Relaxed crystal structures

Cs2Ge2Se5 (C2/c), relaxed in r2SCAN+rVV10:
{"group": "C2/c", "cell": {"a": 16.298, "b": 16.477, "c": 9.783, "beta": 107.93}, "sites": [["Cs", "8f", 0.3658, 0.0704, 0.3634], ["Cs", "8f", 0.1528, 0.1359, 0.8852], ["Ge", "8f", 0.0658, 0.2966, 0.1218], ["Ge", "8f", 0.108, 0.13, 0.4046], ["Se", "8f", 0.1157, 0.3718, -0.0295], ["Se", "8f", 0.2105, 0.0558, 0.5642], ["Se", "8f", 0.177, 0.216, 0.2747], ["Se", "8f", 0.0444, 0.2172, 0.5384], ["Se", "4e", 0, 0.3861, 0.25], ["Se", "4e", 0, 0.0451, 0.25]]}

Tl2Ge2Se5 (C2/c), relaxed in r2SCAN+rVV10:
{"group": "C2/c", "cell": {"a": 15.599, "b": 15.515, "c": 8.995, "beta": 107.22}, "sites": [["Tl", "8f", 0.3602, 0.0601, 0.4037], ["Tl", "8f", 0.1725, 0.1309, 0.9052], ["Ge", "8f", 0.068, 0.2981, 0.1102], ["Ge", "8f", 0.108, 0.1254, 0.4132], ["Se", "8f", 0.121, 0.3778, -0.057], ["Se", "8f", 0.2171, 0.0436, 0.5838], ["Se", "8f", 0.1847, 0.2132, 0.2738], ["Se", "8f", 0.0458, 0.216, 0.5665], ["Se", "4e", 0, 0.3954, 0.25], ["Se", "4e", 0, 0.0314, 0.25]]}

K2Hg3Se4 (Pbcn), relaxed in r2SCAN+rVV10:
{"group": "Pbcn", "cell": {"a": 10.781, "b": 6.9, "c": 14.022}, "sites": [["K", "8d", 0.1185, 0.2715, 0.0003], ["Hg", "4c", 0, 0.0957, 0.25], ["Hg", "8d", 0.1583, 0.5973, 0.2409], ["Se", "8d", 0.1362, 0.335, 0.3622], ["Se", "8d", 0.1278, 0.8723, 0.127]]}

Rb2Ge2Se5 (C2/c), relaxed in r2SCAN+rVV10:
{"group": "C2/c", "cell": {"a": 16.046, "b": 16.028, "c": 9.393, "beta": 106.84}, "sites": [["Rb", "8f", 0.3655, 0.0744, 0.3774], ["Rb", "8f", 0.1561, 0.1348, 0.8893], ["Ge", "8f", 0.0681, 0.2975, 0.1164], ["Ge", "8f", 0.1073, 0.1261, 0.4094], ["Se", "8f", 0.1222, 0.3773, -0.0342], ["Se", "8f", 0.2112, 0.0511, 0.5733], ["Se", "8f", 0.1787, 0.2142, 0.2743], ["Se", "8f", 0.0416, 0.2154, 0.5499], ["Se", "4e", 0, 0.3887, 0.25], ["Se", "4e", 0, 0.0384, 0.25]]}

Rb2Ge2Se5 (C2/c), relaxed in r2SCAN:
{"group": "C2/c", "cell": {"a": 16.329, "b": 16.332, "c": 9.492, "beta": 104.41}, "sites": [["Rb", "8f", 0.3679, 0.0786, 0.3834], ["Rb", "8f", 0.1571, 0.1325, 0.8806], ["Ge", "8f", 0.0677, 0.2978, 0.1127], ["Ge", "8f", 0.103, 0.1295, 0.402], ["Se", "8f", 0.1247, 0.3788, -0.0316], ["Se", "8f", 0.203, 0.0541, 0.5553], ["Se", "8f", 0.1734, 0.215, 0.2629], ["Se", "8f", 0.0379, 0.2166, 0.5465], ["Se", "4e", 0, 0.3863, 0.25], ["Se", "4e", 0, 0.0436, 0.25]]}

K2Ge2Se5 (C2/c), relaxed in r2SCAN+rVV10:
{"group": "C2/c", "cell": {"a": 15.867, "b": 15.803, "c": 9.048, "beta": 106.02}, "sites": [["K", "8f", 0.3626, 0.0778, 0.3885], ["K", "8f", 0.1564, 0.1293, 0.8957], ["Ge", "8f", 0.0701, 0.3002, 0.1108], ["Ge", "8f", 0.1065, 0.1266, 0.4135], ["Se", "8f", 0.1289, 0.3833, -0.0375], ["Se", "8f", 0.211, 0.0507, 0.5823], ["Se", "8f", 0.1798, 0.2144, 0.2724], ["Se", "8f", 0.0399, 0.2169, 0.5613], ["Se", "4e", 0, 0.3919, 0.25], ["Se", "4e", 0, 0.037, 0.25]]}

K4GeSe4 (Pnma), relaxed in r2SCAN+rVV10:
{"group": "Pnma", "cell": {"a": 15.678, "b": 9.442, "c": 7.865}, "sites": [["K", "4c", 0.9598, 0.25, 0.008], ["K", "4c", -0.0293, 0.25, 0.4855], ["K", "8d", 0.2706, 0.5379, 0.9489], ["Ge", "4c", 0.1559, 0.25, 0.8422], ["Se", "4c", 0.1605, 0.25, 0.142], ["Se", "4c", 0.2992, 0.25, 0.7417], ["Se", "8d", 0.0818, 0.4536, 0.745]]}

CsGeSe3 (C2/c), relaxed in r2SCAN+rVV10:
{"group": "C2/c", "cell": {"a": 17.209, "b": 16.233, "c": 10.204, "beta": 109.41}, "sites": [["Cs", "8f", 0.3718, 0.0707, 0.3642], ["Cs", "8f", 0.1692, 0.1428, 0.8816], ["Ge", "8f", 0.0812, 0.2862, 0.1211], ["Ge", "8f", 0.1322, 0.1294, 0.395], ["Se", "8f", 0.1047, 0.3511, -0.0597], ["Se", "8f", 0.226, 0.0636, 0.5769], ["Se", "8f", 0.197, 0.2084, 0.2602], ["Se", "8f", 0.0452, 0.2103, 0.4931], ["Se", "8f", 0.0722, 0.3899, 0.2833], ["Se", "8f", 0.0588, 0.0329, 0.2179]]}
